Relaxed surfaces of VZnO3F (Pca21)

Miller indices refer to the conventional cell with roughly a = 5.6 Å, b = 9.2 Å, c = 5.0 Å. A slab's termination, or an adsorbate's site, needn't be the most stable one. Unless it was free, the lattice is the bulk crystal's, which may come from another functional.

A (100) slab (8 F, 24 O, 8 V and 8 Zn atoms), relaxed in r2SCAN+rVV10:
48
Lattice="4.8268 0 0 0 9.1022 0 0 0 24.5815" pbc="T T F"
O 0.665 7.622 6.57
F 2.509 4.382 7.158
O 4.436 2.21 7.351
O 2.894 9.088 7.424
Zn 1.166 3.245 7.851
V 1.444 8.111 7.857
V 3.691 1.206 8.425
Zn 3.329 5.515 8.516
O 0.39 0.064 8.812
F 0.191 4.683 8.761
O 1.912 6.736 8.798
O 2.202 2.029 8.941
O 4.574 2.067 10.03
F 2.61 4.509 10.126
O 4.241 6.843 10.164
O 2.796 0.014 10.256
V 1.178 1.137 10.521
Zn 1.119 5.844 10.488
Zn 3.582 3.255 11.318
V 3.567 7.898 11.257
O 0.391 9.044 11.524
O 1.881 2.201 11.605
F 0.302 4.462 11.658
O 2.109 7.043 11.753
O 4.523 7.043 12.828
F 2.716 4.462 12.924
O 4.294 2.201 12.976
O 2.804 9.044 13.058
Zn 1.169 3.255 13.264
V 1.154 7.898 13.324
V 3.591 1.137 14.06
Zn 3.532 5.844 14.093
O 0.382 0.014 14.325
O 1.827 6.843 14.417
F 0.197 4.509 14.455
O 2.161 2.067 14.551
O 4.615 2.029 15.64
O 2.804 0.064 15.77
F 2.604 4.683 15.821
O 4.325 6.736 15.784
Zn 0.916 5.515 16.066
V 1.278 1.206 16.156
Zn 3.579 3.245 16.731
V 3.858 8.111 16.724
O 2.022 2.21 17.23
O 0.48 9.088 17.158
F 0.096 4.382 17.423
O 3.078 7.622 18.011

A (120) slab (12 F, 36 O, 12 V and 12 Zn atoms), relaxed in r2SCAN+rVV10:
72
Lattice="4.8268 0 0 0 14.3818 0 0 0 24.4387" pbc="T T F"
O 1.24 7.231 6.412
O 0.851 4.581 6.944
O 1.739 1.623 6.955
F 0.659 12.613 6.99
V 1.282 6.171 7.574
Zn 1.498 14.279 7.633
V 1.006 2.944 7.732
O 4.323 2.414 8.11
O 2.956 5.99 8.149
Zn 0.827 11.168 8.137
O 4.373 9.636 8.153
F 2.911 13.102 8.2
O 0.427 6.847 9.022
O 1.825 3.283 9.204
F 0.437 14.234 9.337
O 2.216 10.651 9.387
V 3.673 9.651 9.639
V 3.685 6.025 9.757
Zn 3.541 2.517 9.866
O 2.867 8.138 9.911
O 4.3 4.508 9.991
O 4.675 11.484 10.018
Zn 3.655 13.212 9.99
F 2.773 0.695 10.098
O 2.172 5.872 10.708
O 0.455 9.164 10.693
Zn 1.233 4.077 10.972
V 1.226 7.584 11.007
O 1.946 12.733 11.034
F 0.28 2.075 11.054
V 1.276 11.227 11.114
Zn 1.191 0.372 11.273
O 4.577 6.731 11.42
F 2.726 2.961 11.732
O 2.871 10.33 11.78
O 4.342 13.764 11.935
O 1.929 7.789 12.504
F 0.313 4.21 12.707
O 0.458 11.223 12.659
O 2.164 0.44 13.019
Zn 3.604 6.799 13.165
V 3.689 10.326 13.324
F 2.693 5.096 13.385
O 4.359 8.82 13.405
V 3.639 13.968 13.432
Zn 3.646 3.094 13.467
O 4.586 1.299 13.73
O 2.869 12.388 13.746
F 0.359 6.476 14.34
O 1.886 2.663 14.448
Zn 1.241 8.341 14.449
O 2.261 10.069 14.421
O 0.453 13.415 14.527
Zn 1.128 4.654 14.572
V 1.271 1.146 14.681
V 1.26 11.902 14.799
F 2.85 7.319 15.101
O 4.629 10.901 15.052
O 4.238 3.888 15.234
O 2.84 0.324 15.417
F 0.497 8.45 16.239
O 0.543 1.181 16.29
O 1.91 4.757 16.329
Zn 3.24 10.385 16.301
O 1.96 11.917 16.285
V 3.42 4.227 16.707
Zn 3.912 7.273 16.806
V 3.696 1 16.865
F 3.072 8.94 17.449
O 3.264 2.59 17.495
O 4.152 5.548 17.484
O 3.653 14.322 18.026

A (210) slab (16 F, 48 O, 16 V and 16 Zn atoms), relaxed in r2SCAN+rVV10:
96
Lattice="4.8268 0 0 0 19.0366 0 0 0 25.3365" pbc="T T F"
O 0.731 11.974 6.694
O 3.981 3.513 7.467
F 0.833 6.488 7.795
O 2.954 10.94 7.939
F 0.202 15.527 7.947
O 2.439 1.294 8.006
V 1.515 11.97 8.065
Zn 4.379 5.236 8.223
Zn 3.502 14.593 8.194
O 1.965 13.626 8.449
O 4.763 18.452 8.354
O 4.501 8.786 8.507
V 3.28 2.671 8.716
V 1.059 0.486 8.905
O 1.941 3.716 9.009
F 2.64 16.183 9.132
F 3.027 6.424 9.168
Zn 1.317 7.733 9.229
V 3.719 9.988 9.253
O 0.456 11.256 9.307
O 0.122 1.847 9.414
Zn 1.118 15.022 9.795
O 2.234 9.296 9.91
Zn 3.623 17.693 9.935
O 4.468 4.25 10
O 4.286 13.861 9.983
O 1.902 18.731 10.137
O 2.771 11.737 10.647
V 1.089 3.488 10.71
F 0.282 16.602 10.681
O 2.736 2.283 10.775
F 0.389 6.902 10.776
Zn 3.565 5.722 10.989
O 4.557 9.71 11.023
V 1.147 10.765 11.194
V 3.503 13.193 11.301
O 4.256 0.099 11.4
O 2.061 14.16 11.431
O 1.831 4.773 11.462
O 0.379 12.148 11.885
F 2.751 16.928 11.856
Zn 1.186 18.153 11.949
O 0.341 2.589 12.041
F 2.713 7.279 11.954
V 3.53 1.416 12.113
O 1.884 9.993 12.508
O 4.49 14.47 12.534
Zn 3.574 8.941 12.562
O 2.077 0.747 12.802
O 4.298 5.224 12.829
Zn 1.16 6.276 12.775
V 1.117 13.801 13.224
O 2.755 12.628 13.296
F 0.3 7.938 13.382
Zn 3.599 16.101 13.387
O 2.792 3.069 13.451
F 0.338 17.326 13.48
O 4.474 1.058 13.906
O 4.245 10.445 13.875
O 1.843 15.118 13.936
V 1.089 2.024 14.035
V 3.56 4.452 14.142
O 2.143 5.508 14.314
Zn 1.151 9.495 14.348
F 2.802 8.315 14.56
V 3.503 11.729 14.627
O 0.323 12.934 14.561
O 0.357 3.481 14.689
F 2.695 17.652 14.656
O 4.315 15.523 15.199
O 2.055 10.967 15.337
O 1.873 1.357 15.354
O 4.647 5.921 15.426
Zn 1.21 16.561 15.402
Zn 3.531 0.195 15.541
O 2.535 13.37 15.922
O 2.869 3.961 16.03
V 1.305 5.23 16.083
Zn 3.731 7.484 16.107
F 0.614 8.793 16.168
F 0.227 18.071 16.204
O 4.355 11.501 16.327
V 3.472 14.731 16.432
V 0.867 12.546 16.62
O 2.088 6.431 16.829
O 4.378 1.592 16.887
O 2.35 15.801 16.982
Zn 1.089 0.625 17.142
Zn 1.966 9.981 17.114
V 3.928 3.247 17.271
O 0.026 13.923 17.33
O 0.541 4.278 17.397
F 2.616 18.727 17.39
F 3.246 8.73 17.542
O 1.568 11.704 17.869
O 3.144 3.243 18.642

A (010) slab (8 F, 24 O, 8 V and 8 Zn atoms), relaxed in r2SCAN+rVV10:
48
Lattice="4.8268 0 0 0 5.5675 0 0 0 32.6038" pbc="T T F"
F 0.308 3.567 7.364
F 2.722 4.785 7.364
Zn 3.61 3.364 8.444
Zn 1.197 4.987 8.444
O 1.963 3.377 9.542
O 4.377 4.975 9.542
O 2.116 0.788 9.685
O 4.529 1.996 9.685
V 3.557 0.429 10.586
V 1.144 2.354 10.586
O 0.472 0.672 11.708
O 2.885 2.111 11.708
O 0.448 3.423 11.795
O 2.861 4.929 11.795
V 3.613 3.158 12.919
V 1.2 5.193 12.919
O 2.155 3.613 13.782
O 4.569 4.738 13.782
O 1.914 0.685 13.991
O 4.327 2.099 13.991
Zn 3.621 0.385 15.061
Zn 1.208 2.399 15.061
F 0.365 0.825 16.223
F 2.778 1.959 16.223
F 0.365 3.608 16.381
F 2.778 4.743 16.381
Zn 3.621 3.168 17.543
Zn 1.208 5.183 17.543
O 1.914 3.468 18.613
O 4.327 4.883 18.613
O 2.155 0.83 18.821
O 4.569 1.954 18.821
V 3.613 0.374 19.685
V 1.2 2.409 19.685
O 0.448 0.639 20.809
O 2.861 2.145 20.809
O 0.472 3.456 20.896
O 2.885 4.895 20.896
V 3.557 3.213 22.017
V 1.144 5.138 22.017
O 2.116 3.571 22.919
O 4.529 4.78 22.919
O 1.963 0.593 23.062
O 4.377 2.191 23.062
Zn 3.61 0.58 24.16
Zn 1.197 2.203 24.16
F 0.308 0.783 25.239
F 2.722 2.001 25.239

A (100) slab (12 F, 36 O, 12 V and 12 Zn atoms), relaxed in r2SCAN+rVV10 with the first 32 atoms held:
72
Lattice="4.8268 0 0 0 9.1022 0 0 0 30.149" pbc="T T F"
O 0.447 9.051 11.531
O 1.901 2.235 11.593
F 0.354 4.471 11.722
O 2.15 7.062 11.734
O 4.564 7.062 12.847
F 2.767 4.471 12.86
O 4.315 2.235 12.988
O 2.86 9.051 13.05
Zn 1.195 3.309 13.299
V 1.198 7.929 13.303
V 3.611 1.173 14.063
Zn 3.609 5.793 14.066
O 0.447 0.051 14.315
O 1.901 6.867 14.377
O 2.15 2.04 14.518
F 0.354 4.631 14.505
O 4.564 2.04 15.631
F 2.767 4.631 15.644
O 2.86 0.051 15.834
O 4.315 6.867 15.772
V 1.198 1.173 16.086
Zn 1.195 5.793 16.083
V 3.611 7.929 16.846
Zn 3.609 3.309 16.85
O 0.447 9.051 17.099
O 1.901 2.235 17.161
F 0.354 4.471 17.289
O 2.15 7.062 17.302
F 2.767 4.471 18.427
O 4.564 7.062 18.415
O 4.315 2.235 18.556
O 2.86 9.051 18.618
O 0.7 7.628 6.577
F 2.55 4.405 7.166
O 4.477 2.225 7.358
O 2.931 9.101 7.425
Zn 1.208 3.264 7.855
V 1.482 8.123 7.861
V 3.73 1.217 8.428
Zn 3.375 5.541 8.521
O 0.427 0.077 8.815
F 0.229 4.69 8.786
O 1.951 6.752 8.804
O 2.238 2.04 8.941
O 4.608 2.08 10.035
F 2.646 4.52 10.116
O 4.288 6.851 10.179
O 2.844 0.034 10.259
V 1.219 1.157 10.522
Zn 1.157 5.842 10.5
Zn 3.623 3.271 11.31
V 3.609 7.917 11.263
Zn 1.21 3.271 18.839
V 1.196 7.917 18.886
V 3.633 1.157 19.627
Zn 3.57 5.842 19.649
O 0.431 0.034 19.89
F 0.232 4.52 20.033
O 1.875 6.851 19.97
O 2.195 2.08 20.114
O 4.651 2.04 21.208
O 2.84 0.077 21.334
O 4.365 6.752 21.345
F 2.642 4.69 21.363
Zn 0.962 5.541 21.628
V 1.316 1.217 21.721
Zn 3.621 3.264 22.294
V 3.895 8.123 22.288
O 0.518 9.101 22.724
O 2.064 2.225 22.791
F 0.137 4.405 22.983
O 3.114 7.628 23.572
